Relaxed structures: P63/mmc CuAlO2(10-10) on I41/a BaWO4(001)

2 cells of CuAlO2(10-10) on 2 of BaWO4(001), with [1-210] along [100]; the film is strained by −0.7% and −1.0% in the plane and +0.5% along its normal. The learned potential PET-MAD placed the film on the substrate, for up to three pairs of terminations. DFT then relaxed up to 6 Å on each side of the interface, with the rest of the substrate held and the rest of the film rigid, and the same atoms of each slab alone.

The interface (32 Al, 12 Ba, 32 Cu, 112 O and 12 W atoms), relaxed in r2SCAN+rVV10:
200
Lattice="5.609 0 0 0 11.2181 0 0 0 51.84" pbc="T T F"
O 4.385 2.014 6.729
O 1.208 3.602 6.728
O 4.385 7.623 6.729
O 1.208 9.211 6.728
Ba 2.805 5.607 7.649
Ba 2.805 11.217 7.649
W 5.605 2.802 7.734
W 5.605 8.411 7.734
O 0.81 1.493 8.668
O 4.795 4.106 8.679
O 0.81 7.102 8.668
O 4.795 9.715 8.679
O 3.533 1.507 9.804
O 2.076 4.098 9.803
O 3.533 7.116 9.804
O 2.076 9.707 9.803
Ba 0.001 0 10.791
W 2.805 2.803 10.792
Ba 0.001 5.609 10.791
W 2.805 8.412 10.792
O 1.509 2.088 11.79
O 4.1 3.521 11.79
O 1.509 7.697 11.79
O 4.1 9.13 11.79
O 4.1 0.717 12.93
O 1.509 4.892 12.93
O 4.1 6.326 12.93
O 1.509 10.501 12.93
W 2.804 0 13.93
Ba 0 2.804 13.93
W 2.804 5.609 13.93
Ba 0 8.414 13.93
O 2.088 1.295 14.93
O 3.521 4.314 14.93
O 2.088 6.904 14.93
O 3.521 9.923 14.93
O 4.892 1.295 16.07
O 0.717 4.314 16.07
O 4.892 6.904 16.07
O 0.717 9.923 16.07
W 0 0 17.07
Ba 2.804 2.804 17.07
W 0 5.609 17.07
Ba 2.804 8.414 17.07
O 1.295 0.717 18.07
O 4.314 4.892 18.07
O 1.295 6.326 18.07
O 4.314 10.501 18.07
O 4.314 2.088 19.21
O 1.295 3.521 19.21
O 4.314 7.697 19.21
O 1.295 9.13 19.21
Ba 2.835 0.089 20.221
W 5.605 2.801 20.218
Ba 2.789 5.54 20.169
W 0.006 8.404 20.204
O 0.657 1.493 21.224
O 4.915 4.091 21.23
O 0.706 7.104 21.217
O 4.845 9.655 21.215
O 2.075 9.717 22.044
O 3.389 6.853 22.255
O 3.471 1.407 22.851
W 2.752 8.363 23.011
O 1.773 3.767 23.258
Ba 5.491 5.731 23.535
Ba 0.07 10.985 23.468
O 4.1 8.916 24.002
W 2.807 2.556 24.051
O 1.394 7.992 24.066
O 4.147 3.436 24.8
O 1.868 1.56 25.25
O 0.36 6.626 26.094
O 3.207 6.699 26.115
Cu 0.425 8.578 26.125
O 0.396 10.503 26.07
O 3.235 10.502 26.132
Cu 3.247 8.614 26.206
Al 1.829 0.25 26.791
Al 4.617 0.011 27.016
Al 4.577 5.94 27.031
Al 1.796 5.983 27.009
O 0.382 1.163 27.688
O 3.245 1.177 27.719
O 0.393 4.857 27.747
O 3.182 4.868 27.743
Cu 0.378 3.007 27.815
Cu 3.226 3.017 27.834
O 1.788 6.802 28.647
Cu 4.611 8.616 28.627
Cu 1.802 8.664 28.57
O 1.806 10.507 28.571
O 4.599 6.775 28.657
O 4.619 10.451 28.659
Al 0.42 0.226 29.4
Al 3.195 0.228 29.4
Al 0.394 5.799 29.443
Al 3.192 5.807 29.446
O 1.804 1.179 30.237
O 4.611 1.17 30.233
Cu 1.8 3.015 30.234
Cu 4.604 3.008 30.238
O 1.796 4.859 30.247
O 4.598 4.853 30.25
O 0.395 6.776 31.072
O 3.199 6.778 31.073
Cu 0.402 8.63 31.068
Cu 3.197 8.632 31.069
O 0.404 10.478 31.068
O 3.199 10.479 31.066
Al 1.8 0.213 31.892
Al 4.604 0.213 31.892
Al 1.799 5.822 31.89
Al 4.603 5.822 31.89
O 0.398 1.174 32.713
O 3.203 1.174 32.713
Cu 0.397 3.017 32.712
Cu 3.202 3.017 32.712
O 0.396 4.86 32.714
O 3.2 4.86 32.714
O 1.799 6.783 33.533
O 4.604 6.783 33.533
Cu 1.799 8.627 33.536
Cu 4.604 8.627 33.536
O 1.799 10.47 33.536
O 4.604 10.47 33.536
Al 0.397 0.213 34.358
Al 3.202 0.213 34.358
Al 0.397 5.822 34.356
Al 3.201 5.822 34.356
O 1.801 1.174 35.178
O 4.605 1.174 35.178
Cu 1.799 3.017 35.177
Cu 4.604 3.017 35.177
O 1.798 4.86 35.179
O 4.602 4.86 35.179
O 0.397 6.783 35.999
O 3.201 6.783 35.999
Cu 0.397 8.627 36.001
Cu 3.202 8.627 36.001
O 0.397 10.47 36.001
O 3.202 10.47 36.001
Al 1.8 0.213 36.823
Al 4.604 0.213 36.823
Al 1.799 5.822 36.821
Al 4.603 5.822 36.821
O 0.398 1.174 37.644
O 3.203 1.174 37.644
Cu 0.397 3.017 37.642
Cu 3.202 3.017 37.642
O 0.396 4.86 37.645
O 3.2 4.86 37.645
O 1.799 6.783 38.464
O 4.604 6.783 38.464
Cu 1.799 8.627 38.466
Cu 4.604 8.627 38.466
O 1.799 10.47 38.467
O 4.604 10.47 38.467
Al 0.397 0.213 39.288
Al 3.202 0.213 39.288
Al 0.397 5.822 39.286
Al 3.201 5.822 39.286
O 1.8 1.163 40.108
O 4.604 1.163 40.108
Cu 1.8 3.017 40.11
Cu 4.604 3.017 40.11
O 1.798 4.871 40.107
O 4.603 4.871 40.107
O 0.396 6.79 40.941
O 3.201 6.79 40.941
O 0.398 10.461 40.942
O 3.202 10.461 40.942
Cu 0.398 8.626 40.952
Cu 3.203 8.626 40.952
Al 1.799 0.19 41.761
Al 4.604 0.19 41.761
Al 1.798 5.844 41.76
Al 4.603 5.844 41.76
O 0.398 1.172 42.526
O 3.202 1.172 42.526
Cu 0.396 3.016 42.526
Cu 3.2 3.016 42.526
O 0.396 4.86 42.525
O 3.2 4.86 42.525
Cu 1.797 8.624 43.406
Cu 4.602 8.624 43.406
O 1.797 6.764 43.5
O 4.601 6.764 43.5
O 1.798 10.483 43.5
O 4.603 10.483 43.5
Al 0.397 0.408 44.217
Al 3.201 0.408 44.217
Al 0.396 5.62 44.217
Al 3.2 5.62 44.217
O 1.799 1.159 45.05
O 4.603 1.159 45.05
O 1.797 4.867 45.048
O 4.601 4.867 45.048
Cu 1.799 3.013 45.089
Cu 4.604 3.013 45.089

The strained slab of P63/mmc CuAlO2(10-10) alone (32 Al, 32 Cu and 64 O atoms), relaxed in r2SCAN+rVV10:
128
Lattice="5.609 0 0 0 11.2181 0 0 0 32" pbc="T T F"
O 0.38 6.745 6.544
O 3.185 6.745 6.544
Cu 0.38 8.6 6.535
Cu 3.185 8.6 6.535
O 0.38 10.456 6.545
O 3.184 10.456 6.545
Al 1.782 5.998 7.38
Al 4.587 5.998 7.38
Al 1.782 11.203 7.38
Al 4.587 11.203 7.38
O 0.38 1.134 8.095
O 3.184 1.134 8.095
O 0.38 4.849 8.095
O 3.184 4.849 8.095
Cu 0.38 2.992 8.205
Cu 3.184 2.992 8.205
O 1.782 6.757 9.061
O 4.587 6.757 9.061
Cu 1.782 8.601 9.064
Cu 4.587 8.601 9.064
O 1.782 10.446 9.063
O 4.587 10.446 9.063
Al 0.38 0.213 9.829
Al 3.185 0.213 9.829
Al 0.38 5.772 9.828
Al 3.185 5.772 9.828
O 1.783 1.158 10.646
O 4.587 1.158 10.646
Cu 1.783 2.993 10.644
Cu 4.587 2.993 10.644
O 1.782 4.828 10.646
O 4.587 4.828 10.646
O 0.381 6.747 11.478
O 3.185 6.747 11.478
Cu 0.381 8.603 11.479
Cu 3.185 8.603 11.479
O 0.381 10.459 11.48
O 3.185 10.459 11.48
Al 1.783 0.19 12.303
Al 4.588 0.19 12.303
Al 1.783 5.799 12.301
Al 4.587 5.799 12.301
O 0.382 1.151 13.124
O 3.187 1.151 13.124
Cu 0.381 2.994 13.123
Cu 3.185 2.994 13.123
O 0.379 4.838 13.125
O 3.184 4.838 13.125
O 1.783 6.761 13.944
O 4.587 6.761 13.944
Cu 1.783 8.604 13.946
Cu 4.588 8.604 13.946
O 1.783 10.447 13.947
O 4.588 10.447 13.947
Al 0.381 0.19 14.768
Al 3.186 0.19 14.768
Al 0.38 5.799 14.767
Al 3.185 5.799 14.767
O 1.784 1.151 15.589
O 4.589 1.151 15.589
Cu 1.783 2.994 15.588
Cu 4.588 2.994 15.588
O 1.782 4.838 15.59
O 4.586 4.838 15.59
O 0.381 6.761 16.409
O 3.185 6.761 16.409
Cu 0.381 8.604 16.412
Cu 3.185 8.604 16.412
O 0.381 10.447 16.412
O 3.185 10.447 16.412
Al 1.783 0.19 17.234
Al 4.588 0.19 17.234
Al 1.783 5.799 17.232
Al 4.587 5.799 17.232
O 0.382 1.151 18.054
O 3.187 1.151 18.054
Cu 0.381 2.994 18.053
Cu 3.185 2.994 18.053
O 0.379 4.838 18.055
O 3.184 4.838 18.055
O 1.783 6.761 18.875
O 4.587 6.761 18.875
Cu 1.783 8.604 18.877
Cu 4.588 8.604 18.877
O 1.783 10.447 18.877
O 4.588 10.447 18.877
Al 0.381 0.19 19.699
Al 3.186 0.19 19.699
Al 0.38 5.799 19.697
Al 3.185 5.799 19.697
O 1.784 1.14 20.518
O 4.588 1.14 20.518
Cu 1.783 2.994 20.521
Cu 4.588 2.994 20.521
O 1.782 4.849 20.518
O 4.587 4.849 20.518
O 0.38 6.767 21.352
O 3.185 6.767 21.352
Cu 0.382 8.603 21.362
Cu 3.186 8.603 21.362
O 0.381 10.438 21.353
O 3.186 10.438 21.353
Al 1.783 0.167 22.171
Al 4.588 0.167 22.171
Al 1.782 5.821 22.171
Al 4.586 5.821 22.171
O 0.381 1.149 22.937
O 3.186 1.149 22.937
Cu 0.379 2.993 22.937
Cu 3.184 2.993 22.937
O 0.379 4.837 22.936
O 3.184 4.837 22.936
Cu 1.781 8.601 23.816
Cu 4.585 8.601 23.816
O 1.781 6.741 23.911
O 4.585 6.741 23.911
O 1.782 10.46 23.91
O 4.587 10.46 23.91
Al 0.381 0.386 24.628
Al 3.185 0.386 24.628
Al 0.379 5.597 24.627
Al 3.184 5.597 24.627
O 1.783 1.137 25.461
O 4.587 1.137 25.461
Cu 1.783 2.99 25.5
Cu 4.588 2.99 25.5
O 1.781 4.844 25.459
O 4.585 4.844 25.459
